Relaxed surfaces of PdGe (Pnma)

Miller indices refer to the conventional cell with roughly a = 5.8 Å, b = 3.5 Å, c = 6.3 Å. A slab's termination, or an adsorbate's site, needn't be the most stable one. Unless it was free, the lattice is the bulk crystal's, which may come from another functional.

A (011) slab with C added as an adsorbate (1 C, 12 Ge and 12 Pd atoms), relaxed in RPBE with the first 14 atoms held:
25
Lattice="5.9108 0 0 0 7.3466 0 0 0 22.5865" pbc="T T F"
Ge 3.999 0.753 6.015
Ge 4.867 4.426 6.015
Pd 5.881 2.211 6.917
Pd 2.985 5.885 6.917
Pd 3.027 2.96 7.127
Pd 5.839 6.633 7.127
Ge 1.861 0.768 7.816
Ge 1.094 4.442 7.816
Ge 4.771 2.811 9.091
Ge 4.096 6.484 9.091
Pd 0.028 0.652 9.904
Pd 2.927 4.325 9.904
Pd 2.984 1.27 10.182
Pd 5.883 4.943 10.182
Ge 1.128 2.8 11.044
Ge 1.867 6.444 10.986
Ge 4.795 1.081 12.265
Ge 4.054 4.726 12.301
Pd 0.049 6.276 12.817
Pd 2.918 2.568 12.904
Pd 2.966 6.872 13.198
Pd 0.013 3.257 13.277
Ge 1.198 1.277 14.305
C 1.197 6.755 14.55
Ge 1.708 4.922 14.762

A (011) slab with C added as an adsorbate (1 C, 12 Ge and 12 Pd atoms), relaxed in RPBE with the first 14 atoms held:
25
Lattice="5.9108 0 0 0 7.3466 0 0 0 22.5865" pbc="T T F"
Ge 3.999 0.753 6.015
Ge 4.867 4.426 6.015
Pd 5.881 2.211 6.917
Pd 2.985 5.885 6.917
Pd 3.027 2.96 7.127
Pd 5.839 6.633 7.127
Ge 1.861 0.768 7.816
Ge 1.094 4.442 7.816
Ge 4.771 2.811 9.091
Ge 4.096 6.484 9.091
Pd 0.028 0.652 9.904
Pd 2.927 4.325 9.904
Pd 2.984 1.27 10.182
Pd 5.883 4.943 10.182
Ge 1.143 2.801 10.987
Ge 1.809 6.441 11.026
Ge 4.698 1.055 12.194
Ge 4.074 4.765 12.322
Pd 2.874 2.608 12.973
Pd 0.075 6.281 13.074
Pd 0.029 3.241 13.231
Pd 2.933 6.934 13.244
C 0.136 1.082 13.645
Ge 1.877 4.751 14.092
Ge 1.626 1.196 14.826

A (011) slab with C added as an adsorbate (1 C, 12 Ge and 12 Pd atoms), relaxed in RPBE with the first 14 atoms held:
25
Lattice="5.9108 0 0 0 7.3466 0 0 0 22.5865" pbc="T T F"
Ge 3.999 0.753 6.015
Ge 4.867 4.426 6.015
Pd 5.881 2.211 6.917
Pd 2.985 5.885 6.917
Pd 3.027 2.96 7.127
Pd 5.839 6.633 7.127
Ge 1.861 0.768 7.816
Ge 1.094 4.442 7.816
Ge 4.771 2.811 9.091
Ge 4.096 6.484 9.091
Pd 0.028 0.652 9.904
Pd 2.927 4.325 9.904
Pd 2.984 1.27 10.182
Pd 5.883 4.943 10.182
Ge 1.16 2.806 11.031
Ge 1.814 6.457 11.006
Ge 4.814 1.132 12.198
Ge 4.006 4.781 12.325
Pd 5.894 6.293 12.966
Pd 2.835 2.557 13.086
Pd 5.854 3.315 13.199
Pd 2.877 7.07 13.237
C 1.685 1.161 13.964
Ge 1.809 4.824 14.07
Ge 5.897 1.019 14.825

A (011) slab (12 Ge and 12 Pd atoms), relaxed in RPBE with the first 14 atoms held:
24
Lattice="5.9108 0 0 0 7.3466 0 0 0 22.5865" pbc="T T F"
Ge 3.999 0.753 6.015
Ge 4.867 4.426 6.015
Pd 5.881 2.211 6.917
Pd 2.985 5.885 6.917
Pd 3.027 2.96 7.127
Pd 5.839 6.633 7.127
Ge 1.861 0.768 7.816
Ge 1.094 4.442 7.816
Ge 4.771 2.811 9.091
Ge 4.096 6.484 9.091
Pd 0.028 0.652 9.904
Pd 2.927 4.325 9.904
Pd 2.984 1.27 10.182
Pd 5.883 4.943 10.182
Ge 1.138 2.785 10.997
Ge 1.814 6.456 10.997
Ge 4.81 1.139 12.278
Ge 4.048 4.811 12.28
Pd 2.877 2.621 12.968
Pd 0.069 6.293 12.971
Pd 0.025 3.371 13.175
Pd 2.922 7.041 13.173
Ge 1.031 1.148 14.068
Ge 1.913 4.822 14.078

A (011) slab with CH3 added as an adsorbate (1 C, 12 Ge, 3 H and 12 Pd atoms), relaxed in RPBE with the first 14 atoms held:
28
Lattice="5.9108 0 0 0 7.3466 0 0 0 22.5865" pbc="T T F"
Ge 3.999 0.753 6.015
Ge 4.867 4.426 6.015
Pd 5.881 2.211 6.917
Pd 2.985 5.885 6.917
Pd 3.027 2.96 7.127
Pd 5.839 6.633 7.127
Ge 1.861 0.768 7.816
Ge 1.094 4.442 7.816
Ge 4.771 2.811 9.091
Ge 4.096 6.484 9.091
Pd 0.028 0.652 9.904
Pd 2.927 4.325 9.904
Pd 2.984 1.27 10.182
Pd 5.883 4.943 10.182
Ge 1.146 2.794 10.98
Ge 1.82 6.451 10.987
Ge 4.795 1.159 12.301
Ge 4.018 4.824 12.285
Pd 0.051 6.315 12.933
Pd 2.857 2.647 12.994
Pd 0.023 3.388 13.136
Pd 2.916 7.042 13.171
Ge 1.043 1.151 14.061
Ge 1.887 4.85 14.079
C 0.614 1.174 16.027
H 5.443 1.289 16.168
H 0.947 0.228 16.473
H 1.141 2.016 16.497
